Relaxed structures from a DFT study of these cases:
- Mo(CO)6 adsorbed on a full inhibitor layer of CF3COOH (bound by CF3COOH → C2OF3* + O* + ½ H2; 3.4 per nm²) on bare W(110)
- the reaction Mo(CO)6 → Mo(CO)5* + CO* at a full inhibitor layer of CF3COOH (bound by CF3COOH → C2OF3* + O* + ½ H2; 3.4 per nm²) on bare W(110)
- the reaction [O]* + Mo(CO)6 → [O]Mo(CO)5* + CO at a full inhibitor layer of CF3COOH (bound by CF3COOH → C2OF3* + O* + ½ H2; 3.4 per nm²) on bare W(110)
- Mo(CO)6 adsorbed on a full inhibitor layer of CF3COOH (bound by CF3COOH → C2OF3* + O* + ½ H2; 3.4 per nm²), less one molecule per cell, on bare W(110)
- the reaction [O]* + Mo(CO)6 → [O]Mo(CO)5* + CO at a full inhibitor layer of CF3COOH (bound by CF3COOH → C2OF3* + O* + ½ H2; 3.4 per nm²), less one molecule per cell, on bare W(110)

They can include metastable forms and reference structures, such as a clean host or a free molecule. Learned potentials proposed many of the starting structures, and made any amorphous part.

A slab (C16F15MoO16W84), relaxed in r2SCAN+rVV10 with the first 42 atoms held:
132
Lattice="12.9382 0 0 -5.9863 11.47 0 0 0 30" pbc="T T F"
W 3.862 0.273 6
W 11.586 0.819 6
W 6.373 1.365 6
W 1.159 1.912 6
W 8.883 2.458 6
W 3.669 3.004 6
W -1.545 3.55 6
W 6.179 4.096 6
W 0.965 4.643 6
W 8.69 5.189 6
W 3.476 5.735 6
W -1.738 6.281 6
W 5.986 6.827 6
W 0.772 7.374 6
W 8.497 7.92 6
W 3.283 8.466 6
W -1.931 9.012 6
W 5.793 9.558 6
W 0.579 10.104 6
W -4.635 10.651 6
W 3.09 11.197 6
W 0 0 8.235
W 7.724 0.546 8.235
W 2.51 1.092 8.235
W 10.235 1.639 8.235
W 5.021 2.185 8.235
W -0.193 2.731 8.235
W 7.531 3.277 8.235
W 2.317 3.823 8.235
W 10.042 4.37 8.235
W 4.828 4.916 8.235
W -0.386 5.462 8.235
W 7.338 6.008 8.235
W 2.124 6.554 8.235
W -3.09 7.101 8.235
W 4.635 7.647 8.235
W -0.579 8.193 8.235
W 7.145 8.739 8.235
W 1.931 9.285 8.235
W -3.283 9.832 8.235
W 4.441 10.378 8.235
W -0.772 10.924 8.235
W 11.565 0.818 10.431
W 3.704 2.998 10.443
W 5.969 6.855 10.445
W 3.865 0.269 10.472
W 6.373 1.382 10.521
W 1.174 1.899 10.485
W 8.888 2.474 10.506
W -1.536 3.565 10.49
W 6.16 4.121 10.483
W 0.985 4.62 10.459
W 8.669 5.204 10.514
W 3.473 5.735 10.466
W -1.763 6.279 10.462
W 0.77 7.355 10.483
W 8.502 7.949 10.452
W 3.293 8.479 10.475
W -1.926 9.007 10.468
W 5.8 9.581 10.51
W 0.581 10.118 10.491
W -4.638 10.643 10.507
W 3.061 11.217 10.476
W 2.599 1.01 12.62
W -0.189 2.685 12.606
W 4.868 4.884 12.647
W 2.158 6.41 12.622
W 12.808 0.122 12.686
W 10.288 1.771 12.693
W 5.102 2.115 12.741
W 7.563 3.297 12.748
W 2.43 3.745 12.661
W -0.393 5.541 12.683
W 7.311 6.144 12.673
W -3.115 7.162 12.667
W 4.607 7.686 12.683
W -0.602 8.127 12.68
W 7.126 8.7 12.714
W 1.913 9.199 12.694
W 4.357 10.472 12.664
W -0.729 10.878 12.668
W 7.842 0.593 12.789
W 10.087 4.352 12.798
W -3.208 9.821 12.782
O 8.908 5.771 13.793
O 2.919 7.82 13.828
O 6.078 0.743 13.905
O 0.267 9.498 13.851
O 2.721 10.583 13.891
O 0.976 3.571 14.106
O 6.575 4.728 14.083
C 1.185 5.005 14.131
C -1.584 6.672 14.112
O -4.735 9.926 14.13
C -4.564 11.38 14.14
C 5.688 3.618 14.215
C 5.558 9.179 14.172
O 5.671 10.612 14.214
O 9.096 1.455 14.307
C 8.988 2.875 14.331
O -1.615 5.287 14.344
C -2.013 10.142 15.531
C 1.268 0.449 15.557
C 1.454 5.302 15.587
C 5.174 8.76 15.58
C 5.417 3.404 15.688
F 5.06 7.417 15.656
C 8.848 7.588 15.748
F 0.027 0.922 15.793
F 2.102 1.483 15.754
F 4.34 2.628 15.843
C 9.379 3.246 15.767
F 1.607 6.612 15.811
Mo -2.116 8.104 15.77
O -1.732 11.215 15.832
F 10.721 3.223 15.934
F 2.567 4.682 16.012
O 7.794 7.213 15.975
F 4.012 9.291 15.976
F 8.941 4.464 16.112
F 6.444 2.797 16.296
F 5.21 4.566 16.321
C -0.166 8.592 16.324
F 0.449 4.87 16.366
F 6.098 9.158 16.468
F -4.478 10.993 16.497
F 8.889 2.37 16.645
O 0.79 8.982 16.798
C -1.888 6.414 16.928
C -2.677 8.802 17.574
O -1.807 5.612 17.728
O -3.029 9.163 18.597

A slab (C16F15MoO16W84), relaxed in r2SCAN+rVV10 with the first 42 atoms held:
132
Lattice="12.9382 0 0 -5.9863 11.47 0 0 0 30" pbc="T T F"
W 3.862 0.273 6
W 11.586 0.819 6
W 6.373 1.365 6
W 1.159 1.912 6
W 8.883 2.458 6
W 3.669 3.004 6
W -1.545 3.55 6
W 6.179 4.096 6
W 0.965 4.643 6
W 8.69 5.189 6
W 3.476 5.735 6
W -1.738 6.281 6
W 5.986 6.827 6
W 0.772 7.374 6
W 8.497 7.92 6
W 3.283 8.466 6
W -1.931 9.012 6
W 5.793 9.558 6
W 0.579 10.104 6
W -4.635 10.651 6
W 3.09 11.197 6
W 0 0 8.235
W 7.724 0.546 8.235
W 2.51 1.092 8.235
W 10.235 1.639 8.235
W 5.021 2.185 8.235
W -0.193 2.731 8.235
W 7.531 3.277 8.235
W 2.317 3.823 8.235
W 10.042 4.37 8.235
W 4.828 4.916 8.235
W -0.386 5.462 8.235
W 7.338 6.008 8.235
W 2.124 6.554 8.235
W -3.09 7.101 8.235
W 4.635 7.647 8.235
W -0.579 8.193 8.235
W 7.145 8.739 8.235
W 1.931 9.285 8.235
W -3.283 9.832 8.235
W 4.441 10.378 8.235
W -0.772 10.924 8.235
W 11.575 0.813 10.427
W 3.7 2.993 10.432
W 3.867 0.274 10.473
W 6.382 1.396 10.512
W 1.176 1.898 10.482
W 8.904 2.474 10.48
W -1.526 3.561 10.478
W 6.162 4.124 10.502
W 0.985 4.624 10.453
W 8.674 5.207 10.517
W 3.465 5.727 10.472
W -1.746 6.275 10.481
W 5.962 6.851 10.458
W 0.775 7.367 10.479
W 8.503 7.938 10.456
W 3.286 8.477 10.475
W -1.929 9.002 10.475
W 5.8 9.579 10.514
W 0.576 10.128 10.491
W -4.638 10.639 10.507
W 3.063 11.22 10.472
W 2.604 1.018 12.623
W -0.18 2.707 12.59
W 2.436 3.732 12.642
W 2.088 6.444 12.648
W 12.805 0.121 12.685
W 10.3 1.768 12.677
W 5.072 2.19 12.738
W 7.607 3.307 12.748
W 4.832 4.873 12.663
W -0.39 5.535 12.668
W 7.266 6.158 12.715
W -3.14 7.135 12.692
W 4.571 7.722 12.679
W -0.614 8.137 12.684
W 7.112 8.683 12.724
W 1.893 9.233 12.692
W 4.348 10.485 12.666
W -0.747 10.921 12.664
W 7.825 0.626 12.769
W 10.112 4.339 12.79
W -3.216 9.816 12.775
O 8.873 5.691 13.801
O 2.891 7.851 13.84
O 0.244 9.536 13.836
O 6.069 0.795 13.873
O 2.7 10.62 13.885
O 0.828 3.736 14.083
C -1.608 6.659 14.097
O -4.74 9.931 14.128
C -4.551 11.38 14.13
C 1.432 5.012 14.185
O 6.117 5.162 14.211
C 5.557 9.204 14.172
O 5.668 10.636 14.219
O 9.08 1.503 14.277
C 9.08 2.934 14.315
C 6.118 3.712 14.259
O -1.552 5.275 14.348
C 1.347 0.47 15.541
C -1.957 10.13 15.533
C 5.188 8.782 15.58
F 2.245 1.465 15.697
C 5.796 3.397 15.719
C 1.75 5.225 15.664
F 5.09 7.44 15.651
F 0.141 1.013 15.8
C 9.43 3.253 15.766
F 2.81 6.016 15.833
C 8.854 7.595 15.778
Mo -2.099 8.095 15.761
O -1.652 11.198 15.83
F 10.737 3.002 16.007
F 4.493 3.642 15.982
O 7.81 7.208 16.025
F 4.025 9.302 15.987
F 6.041 2.135 16.052
F 9.19 4.524 16.097
C -0.094 8.434 16.196
F 1.969 4.076 16.298
F 0.705 5.816 16.282
F 6.506 4.188 16.535
F 6.117 9.187 16.46
F -4.419 11.019 16.487
F 8.731 2.48 16.604
O 0.956 8.655 16.568
C -1.839 6.41 16.914
C -2.59 8.804 17.582
O -1.684 5.608 17.703
O -2.897 9.172 18.617

A slab (C10F15O10W84), relaxed in r2SCAN+rVV10 with the first 42 atoms held:
119
Lattice="12.9382 0 0 -5.9863 11.47 0 0 0 25" pbc="T T F"
W 3.862 0.273 6
W 11.586 0.819 6
W 6.373 1.365 6
W 1.159 1.912 6
W 8.883 2.458 6
W 3.669 3.004 6
W -1.545 3.55 6
W 6.179 4.096 6
W 0.965 4.643 6
W 8.69 5.189 6
W 3.476 5.735 6
W -1.738 6.281 6
W 5.986 6.827 6
W 0.772 7.374 6
W 8.497 7.92 6
W 3.283 8.466 6
W -1.931 9.012 6
W 5.793 9.558 6
W 0.579 10.104 6
W -4.635 10.651 6
W 3.09 11.197 6
W 0 0 8.235
W 7.724 0.546 8.235
W 2.51 1.092 8.235
W 10.235 1.639 8.235
W 5.021 2.185 8.235
W -0.193 2.731 8.235
W 7.531 3.277 8.235
W 2.317 3.823 8.235
W 10.042 4.37 8.235
W 4.828 4.916 8.235
W -0.386 5.462 8.235
W 7.338 6.008 8.235
W 2.124 6.554 8.235
W -3.09 7.101 8.235
W 4.635 7.647 8.235
W -0.579 8.193 8.235
W 7.145 8.739 8.235
W 1.931 9.285 8.235
W -3.283 9.832 8.235
W 4.441 10.378 8.235
W -0.772 10.924 8.235
W -1.76 6.278 10.415
W 8.513 7.928 10.442
W -1.913 9.019 10.432
W 3.867 0.283 10.474
W 11.583 0.812 10.451
W 6.376 1.387 10.511
W 1.164 1.904 10.507
W 8.896 2.459 10.483
W 3.683 3.012 10.456
W -1.537 3.545 10.477
W 6.153 4.119 10.493
W 0.968 4.632 10.468
W 8.669 5.181 10.499
W 3.462 5.732 10.477
W 5.98 6.839 10.477
W 0.772 7.369 10.464
W 3.296 8.478 10.495
W 5.805 9.577 10.528
W 0.592 10.131 10.493
W -4.632 10.632 10.507
W 3.073 11.213 10.492
W 2.569 1.01 12.615
W -0.411 5.516 12.624
W 2.119 6.436 12.638
W -3.061 7.118 12.556
W -0.62 8.13 12.594
W 10.287 1.77 12.701
W 5.033 2.168 12.73
W -0.194 2.688 12.666
W 7.546 3.276 12.691
W 2.39 3.784 12.702
W 10.077 4.383 12.716
W 4.84 4.875 12.686
W 7.353 6.132 12.721
W 4.582 7.696 12.69
W 7.151 8.651 12.728
W 1.894 9.224 12.708
W -3.237 9.817 12.67
W 4.37 10.486 12.712
W -0.743 10.887 12.678
W 12.844 0.133 12.764
W 7.81 0.604 12.793
O 9.051 5.811 13.825
O 2.891 7.829 13.842
O 0.188 9.458 13.847
O 6.043 0.775 13.895
O 2.715 10.613 13.914
C -4.479 11.125 14.131
C 9.023 2.979 14.243
O 1.001 3.61 14.184
C 6.048 3.615 14.218
O 6.252 5.034 14.191
C 0.962 5.068 14.169
C 5.626 9.133 14.171
O -4.568 9.675 14.19
O 9.034 1.558 14.308
O 5.714 10.567 14.254
C 1.825 0.139 15.521
F 2.169 1.449 15.461
F 10.558 4.279 15.531
F 5.109 7.277 15.507
C 5.73 3.161 15.644
C 9.399 3.556 15.614
C 1.198 5.519 15.594
C 5.355 8.612 15.563
F 4.592 2.424 15.665
F 1.028 6.844 15.714
F 2.441 5.22 16.023
F 6.695 2.381 16.145
F 8.467 4.395 16.078
F 4.307 9.2 16.14
F -3.133 10.945 16.068
F 0.786 0.032 16.353
F 0.339 4.917 16.429
F 6.413 8.785 16.365
F 9.601 2.608 16.519
F 5.551 4.193 16.463

A slab (C16F15MoO16W84), relaxed in r2SCAN+rVV10 with the first 42 atoms held:
132
Lattice="12.9382 0 0 -5.9863 11.47 0 0 0 30" pbc="T T F"
W 3.862 0.273 6
W 11.586 0.819 6
W 6.373 1.365 6
W 1.159 1.912 6
W 8.883 2.458 6
W 3.669 3.004 6
W -1.545 3.55 6
W 6.179 4.096 6
W 0.965 4.643 6
W 8.69 5.189 6
W 3.476 5.735 6
W -1.738 6.281 6
W 5.986 6.827 6
W 0.772 7.374 6
W 8.497 7.92 6
W 3.283 8.466 6
W -1.931 9.012 6
W 5.793 9.558 6
W 0.579 10.104 6
W -4.635 10.651 6
W 3.09 11.197 6
W 0 0 8.235
W 7.724 0.546 8.235
W 2.51 1.092 8.235
W 10.235 1.639 8.235
W 5.021 2.185 8.235
W -0.193 2.731 8.235
W 7.531 3.277 8.235
W 2.317 3.823 8.235
W 10.042 4.37 8.235
W 4.828 4.916 8.235
W -0.386 5.462 8.235
W 7.338 6.008 8.235
W 2.124 6.554 8.235
W -3.09 7.101 8.235
W 4.635 7.647 8.235
W -0.579 8.193 8.235
W 7.145 8.739 8.235
W 1.931 9.285 8.235
W -3.283 9.832 8.235
W 4.441 10.378 8.235
W -0.772 10.924 8.235
W 3.701 3.008 10.441
W 3.475 5.749 10.449
W 5.978 6.854 10.438
W 8.512 7.94 10.425
W 5.773 9.591 10.45
W 3.866 0.264 10.472
W 11.579 0.831 10.453
W 6.376 1.382 10.517
W 1.183 1.896 10.534
W 8.895 2.469 10.513
W -1.521 3.571 10.498
W 6.158 4.111 10.465
W 0.977 4.615 10.47
W 8.673 5.186 10.506
W -1.754 6.276 10.462
W 0.761 7.362 10.474
W 3.293 8.48 10.469
W -1.935 9.005 10.496
W 0.588 10.11 10.496
W -4.645 10.641 10.508
W 3.061 11.216 10.487
W 4.876 4.903 12.623
W 7.32 6.075 12.646
W 2.158 6.468 12.593
W -3.128 7.118 12.632
W 7.141 8.658 12.649
W 12.778 0.023 12.709
W 2.577 1.151 12.652
W 10.322 1.757 12.684
W 5.083 2.138 12.739
W 7.55 3.299 12.738
W 2.447 3.856 12.669
W -0.387 5.519 12.676
W 4.608 7.696 12.679
W 1.908 9.214 12.699
W 4.406 10.443 12.67
W -0.72 10.906 12.666
W 7.852 0.593 12.795
W -0.098 2.625 12.751
W 10.108 4.341 12.812
W -0.628 8.135 12.752
W -3.136 9.792 12.868
O 8.903 5.739 13.798
O 2.937 7.842 13.826
O 6.085 0.776 13.896
O 0.294 9.532 13.851
O 2.759 10.59 13.884
O -4.506 11.431 13.999
O 6.535 4.745 14.103
C 1.182 5.165 14.135
C 0.938 1.25 14.206
C 5.663 3.631 14.213
O 1.116 3.729 14.186
C -1.614 6.638 14.185
C 8.359 8.438 14.221
C 5.652 9.16 14.184
O 9.117 1.467 14.296
C 8.945 2.88 14.319
O 5.706 10.578 14.286
O -1.582 5.286 14.381
C -2.267 10.429 14.689
O 8.453 8.05 15.393
Mo -2.338 8.172 15.389
O -2.063 11.306 15.451
C 1.394 5.595 15.573
F 5.281 7.29 15.566
C 5.318 8.645 15.574
C 0.765 1.457 15.713
C 5.319 3.408 15.675
F 1.304 6.926 15.712
F 4.138 2.783 15.764
C 9.158 3.291 15.783
F -0.297 2.225 15.967
F 2.604 5.221 16.023
F 4.134 9.088 16.007
F 10.456 3.471 16.078
F 8.513 4.427 16.082
C -0.571 8.808 16.115
F 0.56 0.27 16.314
F 1.829 2.012 16.296
F 6.223 2.64 16.289
F 5.24 4.563 16.344
F 0.482 5.044 16.387
F 6.228 9.025 16.478
F 8.72 2.336 16.608
C -2.198 6.674 16.729
O 0.298 9.266 16.694
C -2.985 9.234 17.118
O -2.1 5.864 17.524
O -3.336 9.734 18.068

A slab (C16F15MoO16W84), relaxed in r2SCAN+rVV10 with the first 42 atoms held:
132
Lattice="12.9382 0 0 -5.9863 11.47 0 0 0 30" pbc="T T F"
W 3.862 0.273 6
W 11.586 0.819 6
W 6.373 1.365 6
W 1.159 1.912 6
W 8.883 2.458 6
W 3.669 3.004 6
W -1.545 3.55 6
W 6.179 4.096 6
W 0.965 4.643 6
W 8.69 5.189 6
W 3.476 5.735 6
W -1.738 6.281 6
W 5.986 6.827 6
W 0.772 7.374 6
W 8.497 7.92 6
W 3.283 8.466 6
W -1.931 9.012 6
W 5.793 9.558 6
W 0.579 10.104 6
W -4.635 10.651 6
W 3.09 11.197 6
W 0 0 8.235
W 7.724 0.546 8.235
W 2.51 1.092 8.235
W 10.235 1.639 8.235
W 5.021 2.185 8.235
W -0.193 2.731 8.235
W 7.531 3.277 8.235
W 2.317 3.823 8.235
W 10.042 4.37 8.235
W 4.828 4.916 8.235
W -0.386 5.462 8.235
W 7.338 6.008 8.235
W 2.124 6.554 8.235
W -3.09 7.101 8.235
W 4.635 7.647 8.235
W -0.579 8.193 8.235
W 7.145 8.739 8.235
W 1.931 9.285 8.235
W -3.283 9.832 8.235
W 4.441 10.378 8.235
W -0.772 10.924 8.235
W 11.565 0.817 10.444
W 3.703 3.001 10.444
W 0.993 4.611 10.446
W -1.752 6.282 10.437
W 5.966 6.86 10.442
W 8.492 7.942 10.412
W -1.909 9.027 10.443
W 3.875 0.282 10.479
W 6.373 1.38 10.524
W 1.179 1.892 10.495
W 8.888 2.471 10.518
W -1.536 3.551 10.493
W 6.159 4.116 10.474
W 8.666 5.187 10.5
W 3.467 5.744 10.461
W 0.761 7.358 10.509
W 3.284 8.48 10.495
W 5.792 9.585 10.515
W 0.579 10.114 10.525
W -4.635 10.636 10.497
W 3.062 11.214 10.495
W -3.133 7.147 12.531
W 2.591 1.004 12.629
W -0.175 2.651 12.637
W 4.858 4.909 12.623
W -0.375 5.488 12.63
W 2.16 6.407 12.639
W 12.832 0.118 12.729
W 10.291 1.774 12.721
W 7.547 3.318 12.742
W 2.435 3.756 12.657
W 7.304 6.156 12.664
W 4.578 7.703 12.695
W 7.142 8.684 12.689
W 1.882 9.221 12.728
W -3.224 9.85 12.665
W 4.349 10.476 12.706
W -0.726 10.875 12.733
W 7.824 0.603 12.814
W 5.119 2.113 12.756
W 10.096 4.369 12.803
W -0.654 8.151 12.775
O 8.919 5.851 13.769
C -1.53 6.732 13.947
O 2.884 7.81 13.87
O 2.727 10.598 13.931
O 6.086 0.76 13.962
O 0.255 9.478 14.032
O 1.051 3.504 14.122
O 6.588 4.705 14.062
C 1.124 4.953 14.111
C -4.53 11.093 14.107
C 5.574 3.682 14.211
C 5.636 9.148 14.155
O -4.568 9.644 14.166
O 5.703 10.589 14.219
O 9.079 1.532 14.326
C 8.982 2.967 14.318
O -1.609 5.509 14.424
F 2.279 1.334 15.446
C 1.597 0.159 15.507
C 1.248 5.369 15.565
F 5.162 7.339 15.573
C 5.452 8.659 15.571
C 5.208 3.613 15.677
F 0.623 6.547 15.745
F 3.978 3.1 15.801
C 9.302 3.393 15.757
F 10.617 3.209 16.017
F 9.006 4.666 16.009
F 2.525 5.526 15.951
F 0.42 0.429 16.083
F 5.216 4.82 16.25
F 4.467 9.304 16.199
F 6.569 8.822 16.294
F -3.731 10.795 16.31
F 6.062 2.841 16.359
F 0.683 4.485 16.385
Mo 0.213 9.88 16.409
C -1.406 8.622 16.459
F 8.628 2.647 16.634
O -2.319 7.949 16.605
C 1.903 11.043 16.622
C 4.982 0.015 16.733
O 8.865 0.065 16.941
C 1.621 8.491 16.957
O 4.386 0.846 17.246
O 2.396 7.879 17.531
C 0.058 9.904 18.355
O -0.045 9.906 19.498

A slab (C15F15MoO15W84), relaxed in r2SCAN+rVV10 with the first 42 atoms held:
130
Lattice="12.9382 0 0 -5.9863 11.47 0 0 0 30" pbc="T T F"
W 3.862 0.273 6
W 11.586 0.819 6
W 6.373 1.365 6
W 1.159 1.912 6
W 8.883 2.458 6
W 3.669 3.004 6
W -1.545 3.55 6
W 6.179 4.096 6
W 0.965 4.643 6
W 8.69 5.189 6
W 3.476 5.735 6
W -1.738 6.281 6
W 5.986 6.827 6
W 0.772 7.374 6
W 8.497 7.92 6
W 3.283 8.466 6
W -1.931 9.012 6
W 5.793 9.558 6
W 0.579 10.104 6
W -4.635 10.651 6
W 3.09 11.197 6
W 0 0 8.235
W 7.724 0.546 8.235
W 2.51 1.092 8.235
W 10.235 1.639 8.235
W 5.021 2.185 8.235
W -0.193 2.731 8.235
W 7.531 3.277 8.235
W 2.317 3.823 8.235
W 10.042 4.37 8.235
W 4.828 4.916 8.235
W -0.386 5.462 8.235
W 7.338 6.008 8.235
W 2.124 6.554 8.235
W -3.09 7.101 8.235
W 4.635 7.647 8.235
W -0.579 8.193 8.235
W 7.145 8.739 8.235
W 1.931 9.285 8.235
W -3.283 9.832 8.235
W 4.441 10.378 8.235
W -0.772 10.924 8.235
W 11.57 0.814 10.436
W -1.757 6.285 10.416
W 8.521 7.937 10.441
W -1.906 9.02 10.44
W 3.869 0.279 10.486
W 6.367 1.378 10.521
W 1.17 1.899 10.503
W 8.878 2.461 10.501
W 3.688 3.012 10.458
W -1.542 3.546 10.475
W 6.154 4.116 10.474
W 0.967 4.631 10.469
W 8.669 5.178 10.5
W 3.464 5.744 10.47
W 5.984 6.851 10.463
W 0.771 7.365 10.473
W 3.296 8.472 10.496
W 5.799 9.574 10.519
W 0.59 10.123 10.502
W -4.629 10.633 10.505
W 3.065 11.211 10.489
W 2.584 0.99 12.634
W -0.202 2.669 12.64
W 4.856 4.908 12.639
W -0.408 5.506 12.633
W -3.036 7.128 12.556
W -0.601 8.125 12.617
W 12.827 0.12 12.716
W 10.274 1.759 12.69
W 7.518 3.299 12.717
W 2.411 3.777 12.677
W 10.079 4.383 12.716
W 7.356 6.159 12.683
W 2.116 6.42 12.658
W 4.575 7.687 12.705
W 7.153 8.675 12.719
W 1.902 9.219 12.71
W -3.219 9.812 12.692
W 4.355 10.473 12.703
W -0.73 10.853 12.723
W 7.816 0.592 12.804
W 5.107 2.117 12.755
O 9.033 5.839 13.796
O 6.073 0.748 13.945
O 2.875 7.814 13.872
O 2.724 10.594 13.929
O 0.238 9.439 13.965
O 1.04 3.448 14.142
O 6.604 4.721 14.053
C -4.535 11.115 14.103
C 9.001 2.932 14.242
C 5.636 3.666 14.214
C 0.903 4.888 14.173
C 5.629 9.137 14.165
O -4.576 9.664 14.187
O 5.71 10.579 14.215
O 9.056 1.517 14.32
F 2.31 1.336 15.448
F 10.542 4.38 15.362
C 1.534 0.219 15.494
C 9.469 3.533 15.573
C 1.059 5.27 15.628
F 5.116 7.36 15.614
C 5.409 8.679 15.586
C 5.332 3.535 15.693
F 4.095 3.05 15.849
F 0.333 6.375 15.881
F 0.342 0.611 15.971
F 2.334 5.519 15.982
C -1.625 8.467 16.133
F 8.525 4.268 16.158
O -2.534 7.774 16.188
F 4.412 9.345 16.176
Mo -0.04 9.782 16.236
F 6.191 2.695 16.298
F 5.401 4.709 16.324
F 6.509 8.86 16.333
F 9.89 2.615 16.426
F 0.605 4.308 16.436
F -3.934 10.838 16.376
C 1.458 11.151 16.541
C 1.487 8.493 16.743
C -1.224 11.371 16.685
O 8.237 0.426 16.881
O 4.274 0.757 17.266
O 2.309 7.946 17.315
C -0.26 9.624 18.176
O -0.398 9.508 19.309

A slab (C14F12MoO14W84), relaxed in r2SCAN+rVV10 with the first 42 atoms held:
125
Lattice="12.9382 0 0 -5.9863 11.47 0 0 0 27.5" pbc="T T F"
W 3.862 0.273 6
W 11.586 0.819 6
W 6.373 1.365 6
W 1.159 1.912 6
W 8.883 2.458 6
W 3.669 3.004 6
W -1.545 3.55 6
W 6.179 4.096 6
W 0.965 4.643 6
W 8.69 5.189 6
W 3.476 5.735 6
W -1.738 6.281 6
W 5.986 6.827 6
W 0.772 7.374 6
W 8.497 7.92 6
W 3.283 8.466 6
W -1.931 9.012 6
W 5.793 9.558 6
W 0.579 10.104 6
W -4.635 10.651 6
W 3.09 11.197 6
W 0 0 8.235
W 7.724 0.546 8.235
W 2.51 1.092 8.235
W 10.235 1.639 8.235
W 5.021 2.185 8.235
W -0.193 2.731 8.235
W 7.531 3.277 8.235
W 2.317 3.823 8.235
W 10.042 4.37 8.235
W 4.828 4.916 8.235
W -0.386 5.462 8.235
W 7.338 6.008 8.235
W 2.124 6.554 8.235
W -3.09 7.101 8.235
W 4.635 7.647 8.235
W -0.579 8.193 8.235
W 7.145 8.739 8.235
W 1.931 9.285 8.235
W -3.283 9.832 8.235
W 4.441 10.378 8.235
W -0.772 10.924 8.235
W 11.61 0.798 10.404
W -1.533 3.545 10.446
W -1.777 6.277 10.414
W -1.911 9.019 10.431
W 3.86 0.278 10.454
W 6.381 1.386 10.486
W 1.161 1.901 10.501
W 8.889 2.46 10.457
W 3.685 3.017 10.476
W 6.18 4.129 10.511
W 0.968 4.636 10.457
W 8.663 5.163 10.513
W 3.476 5.768 10.501
W 5.987 6.828 10.541
W 0.763 7.376 10.47
W 8.496 7.91 10.476
W 3.284 8.49 10.485
W 5.799 9.551 10.514
W 0.587 10.137 10.472
W -4.624 10.627 10.523
W 3.071 11.204 10.46
W 2.557 1.026 12.643
W 10.319 1.727 12.576
W 5.005 2.158 12.592
W -0.452 5.518 12.61
W 2.076 6.485 12.627
W -3.068 7.098 12.572
W -0.632 8.146 12.591
W -0.693 10.915 12.645
W 7.797 0.548 12.737
W -0.212 2.719 12.674
W 7.557 3.156 12.745
W 2.289 3.822 12.68
W 10.05 4.363 12.688
W 1.938 9.22 12.703
W -3.195 9.827 12.671
W 4.412 10.478 12.666
W 12.845 0.142 12.772
W 4.668 4.883 12.79
W 7.194 8.732 12.777
W 7.281 6.064 12.856
W 4.631 7.693 12.862
O 9.102 5.725 13.815
O 0.194 9.503 13.823
O 2.8 7.842 13.914
O 2.738 10.637 13.902
C 5.741 9.47 14.097
C -4.463 11.164 14.126
C 5.842 3.499 14.151
O 0.958 3.613 14.226
C 0.852 5.06 14.19
O -4.45 9.731 14.233
C 9.374 2.404 14.286
O 6.889 4.44 14.251
O 8.073 1.899 14.363
O 5.602 10.818 14.372
C 4.955 6.4 14.523
O 4.371 5.364 14.865
F 2.555 1.497 15.159
C 1.886 0.317 15.444
F 5.524 1.492 15.399
C 5.573 2.849 15.53
Mo 6.05 7.901 15.533
F 11.101 3.286 15.622
C 0.969 5.558 15.615
C 8.019 7.367 15.626
C 9.823 2.87 15.655
F 0.9 6.899 15.672
O 9.11 7.245 15.958
F 4.395 3.19 16.057
F 0.839 0.664 16.194
F 9.091 3.875 16.162
F 2.108 5.177 16.218
C 4.256 8.697 16.241
F -3.283 11.045 16.186
F 6.517 3.136 16.416
F -0.038 5.076 16.36
F 9.748 1.845 16.519
O 3.348 9.174 16.723
C 6.822 9.22 16.907
C 5.831 6.511 17.014
O 5.639 5.705 17.795
O 7.206 9.867 17.761
